Relaxed structures: C2/m AlWO4(20-1) on I4/mmm Sr2TiO4(110)

1 cell of AlWO4(20-1) on 1 of Sr2TiO4(110), with [010] along [1-10]; the film is strained by −0.2% and −3.9% in the plane and +1.8% along its normal. The learned potential PET-MAD placed the film on the substrate, for up to three pairs of terminations. DFT then relaxed up to 6 Å on each side of the interface, with the rest of the substrate held and the rest of the film rigid, and the same atoms of each slab alone.

The interface (14 Al, 84 O, 14 Sr, 7 Ti and 14 W atoms), relaxed in r2SCAN+rVV10:
133
Lattice="5.489 0 0 -2.7445 6.2893 0 0 0 56" pbc="T T F"
O 3.787 0 6.726
Ti 5.218 0 7.782
O 0.152 1.892 7.785
O 2.895 4.396 7.785
Sr 2.678 1.903 7.859
Sr -0.065 4.387 7.86
O 1.547 0 9.076
O 4.262 -0.001 9.331
Ti 2.707 0 10.528
O 2.776 2.001 10.538
O 0.028 4.288 10.539
Sr 0.007 1.816 10.582
Sr 2.754 4.473 10.582
O 1.359 0.001 11.889
O 4.102 0 11.976
Ti 0 0 13.3
Sr 2.744 1.831 13.3
O 0 1.99 13.3
O 2.744 4.3 13.3
Sr 0 4.458 13.3
O 1.372 0 14.672
O 4.117 0 14.672
Ti 2.744 0 16.044
Sr 0 1.831 16.044
O 2.744 1.99 16.044
O 0 4.3 16.044
Sr 2.744 4.458 16.044
O 1.372 0 17.416
O 4.117 0 17.416
Ti 0 0 18.789
Sr 2.744 1.831 18.789
O 0 1.99 18.789
O 2.744 4.3 18.789
Sr 0 4.458 18.789
O 4.092 0.002 20.107
O -1.409 6.287 20.234
Sr 0.013 1.872 21.457
O 2.764 1.978 21.494
O 0.04 4.311 21.491
Sr 2.752 4.423 21.461
Ti -0.013 6.288 21.552
O 4.312 0.022 22.73
O -1.022 6.267 23.161
O 0.231 1.892 24.006
O 2.903 4.395 23.997
Ti 5.447 0.003 24.107
Sr 2.826 1.972 24.312
Sr 0.125 4.313 24.319
O 4.183 0.013 25.547
O -1.28 3.09 26.188
O 1.461 3.246 26.389
Al 4.201 0.011 27.338
O 0.11 1.248 27.63
O 2.805 1.257 27.599
O 0.024 5.106 27.599
O 2.895 5.114 27.622
W -0.015 3.162 27.686
W 2.939 3.202 27.685
Al 1.468 0.063 27.999
O 1.462 3.168 29.05
O -1.284 3.179 29.202
O 4.202 0.003 29.553
O 1.464 0.039 29.758
Al 1.462 3.148 30.955
W 2.954 0.024 31.075
W 5.458 0.024 31.073
O 0.079 1.921 31.056
O 2.845 1.921 31.058
Al -1.283 3.188 31.141
O 0.101 4.414 31.058
O 2.823 4.415 31.057
O 1.461 0.015 32.416
O 4.207 0.042 32.572
O 1.462 3.148 32.896
O -1.283 3.176 33.053
Al 1.462 0 34.312
O 0.104 1.266 34.407
O 2.819 1.266 34.407
W 0.194 3.166 34.402
W 2.728 3.166 34.402
O 0.105 5.066 34.397
O 2.819 5.066 34.397
Al 4.206 0.044 34.492
O -1.283 3.156 35.751
O 1.462 3.183 35.908
O 1.462 0 36.232
O 4.206 0.028 36.389
Al -1.283 3.141 37.648
W 0.194 0.018 37.737
W 2.728 0.018 37.737
O 0.105 1.918 37.732
O 2.819 1.918 37.732
O 0.075 4.407 37.742
O 2.849 4.407 37.743
Al 1.462 3.185 37.827
O 4.206 0.007 39.086
O 1.462 0.035 39.243
O -1.283 3.141 39.567
O 1.461 3.169 39.724
Al 1.462 6.282 40.983
O 0.075 1.259 41.078
O 2.849 1.259 41.078
W -0.016 3.159 41.073
W 2.938 3.159 41.073
O 0.075 5.059 41.068
O 2.849 5.059 41.068
Al 1.462 0.037 41.162
O 1.461 3.149 42.422
O -1.282 3.176 42.578
O 1.462 6.282 42.902
O 1.461 0.021 43.059
W 2.944 0.012 44.39
W 5.468 0.012 44.389
Al 1.461 3.123 44.354
O 0.067 1.917 44.455
O 2.857 1.918 44.455
Al -1.284 3.191 44.533
O 0.118 4.393 44.458
O 2.803 4.395 44.459
O -1.282 6.279 45.751
O 4.205 0.031 45.899
O 1.46 3.133 46.393
O -1.284 3.17 46.499
Al -1.283 6.261 47.535
Al 4.207 0.026 47.675
O 0.118 1.188 47.904
O 2.805 1.186 47.905
W 0.169 3.144 47.889
W 2.757 3.144 47.891
O 0.101 5.106 47.903
O 2.823 5.108 47.903
O -1.283 3.117 49.122
O 1.463 3.196 49.304

The slab of I4/mmm Sr2TiO4(110) alone (28 O, 14 Sr and 7 Ti atoms), relaxed in r2SCAN+rVV10:
49
Lattice="5.489 0 0 -2.7445 6.2893 0 0 0 32" pbc="T T F"
O 3.787 0 6.684
Ti 5.218 0 7.74
O 0.152 1.892 7.742
O 2.895 4.396 7.742
Sr 2.678 1.903 7.816
Sr -0.065 4.387 7.818
O 1.547 0 9.034
O 4.262 -0.001 9.289
Ti 2.707 0 10.486
Sr 0.007 1.816 10.54
O 2.776 2.001 10.496
O 0.028 4.288 10.497
Sr 2.754 4.473 10.54
O 1.359 0.001 11.847
O 4.102 0 11.934
Ti 0 0 13.258
Sr 2.744 1.831 13.258
O 0 1.99 13.258
O 2.744 4.3 13.258
Sr 0 4.458 13.258
O 1.372 0 14.63
O 4.117 0 14.63
Ti 2.744 0 16.002
Sr 0 1.831 16.002
O 2.744 1.99 16.002
O 0 4.3 16.002
Sr 2.744 4.458 16.002
O 1.372 0 17.374
O 4.117 0 17.374
Ti 0 0 18.746
Sr 2.744 1.831 18.746
O 0 1.99 18.746
O 2.744 4.3 18.746
Sr 0 4.458 18.746
O 4.104 0 20.075
O 1.363 0 20.153
Ti 2.71 0 21.514
Sr 0.011 1.82 21.46
O 2.772 2.003 21.511
O 0.028 4.286 21.511
Sr 2.756 4.47 21.46
O 4.261 0 22.71
O 1.547 0 22.971
O 0.147 1.899 24.236
Sr 2.693 1.901 24.179
Sr -0.052 4.389 24.18
O 2.891 4.391 24.237
Ti 5.229 0 24.253
O 3.799 0.001 25.308

The strained slab of C2/m AlWO4(20-1) alone (14 Al, 56 O and 14 W atoms), relaxed in r2SCAN+rVV10:
84
Lattice="5.489 0 0 -2.7445 6.2893 0 0 0 38.4" pbc="T T F"
O 4.215 2.882 7.641
O 1.47 3.359 7.803
W -0.003 3.263 9.033
W 2.944 3.263 9.034
O 0.065 5.2 9.002
O 2.876 5.2 9.002
O 0.104 1.284 9.085
O 2.837 1.284 9.085
Al 4.215 0.093 9.222
Al 1.47 0.133 9.386
O 1.47 3.181 10.444
O -1.274 3.198 10.571
O 1.47 6.286 11.022
O 1.47 0.031 11.191
Al 1.47 3.147 12.335
W -0.01 0.022 12.528
W 2.95 0.022 12.529
O 0.084 1.918 12.473
O 2.856 1.918 12.473
Al -1.275 3.187 12.535
O 0.11 4.416 12.487
O 2.83 4.415 12.487
O 1.47 0.014 13.856
O 4.215 0.041 14.013
O 1.47 3.148 14.337
O -1.275 3.175 14.494
O 0.113 1.265 15.848
O 2.828 1.266 15.848
W 0.202 3.165 15.843
W 2.736 3.166 15.843
O 0.113 5.065 15.838
O 2.828 5.065 15.838
Al -1.274 6.288 15.753
Al 4.215 0.043 15.932
O -1.275 3.155 17.192
O 1.47 3.182 17.348
O 1.47 0 17.672
O 4.214 0.027 17.829
Al -1.274 3.14 19.088
W 0.202 0.017 19.178
W 2.736 0.017 19.178
O 0.113 1.917 19.173
O 2.828 1.917 19.173
O 0.083 4.407 19.183
O 2.857 4.407 19.183
Al 1.47 3.184 19.268
O 4.214 0.007 20.527
O 1.47 0.034 20.684
O -1.275 3.141 21.008
O 1.47 3.168 21.165
Al 1.47 6.281 22.424
O 0.083 1.258 22.518
O 2.857 1.258 22.519
W -0.008 3.159 22.513
W 2.946 3.158 22.514
O 0.083 5.058 22.509
O 2.857 5.058 22.508
Al 1.47 0.036 22.603
O 1.47 3.148 23.862
O -1.274 3.175 24.019
O 1.47 6.282 24.343
O 1.47 0.02 24.5
W 2.953 0.011 25.83
W 5.476 0.012 25.83
Al 1.469 3.122 25.795
O 0.075 1.917 25.896
O 2.865 1.917 25.895
O 0.127 4.393 25.899
O 2.811 4.394 25.899
Al -1.275 3.19 25.974
O -1.274 6.278 27.192
O 4.213 0.03 27.339
O 1.468 3.132 27.834
O -1.275 3.169 27.939
Al -1.274 6.261 28.976
Al 4.215 0.025 29.116
O 0.127 1.187 29.345
O 2.813 1.186 29.346
W 0.177 3.144 29.33
W 2.765 3.143 29.332
O 0.109 5.105 29.344
O 2.831 5.107 29.344
O -1.275 3.117 30.562
O 1.471 3.196 30.745
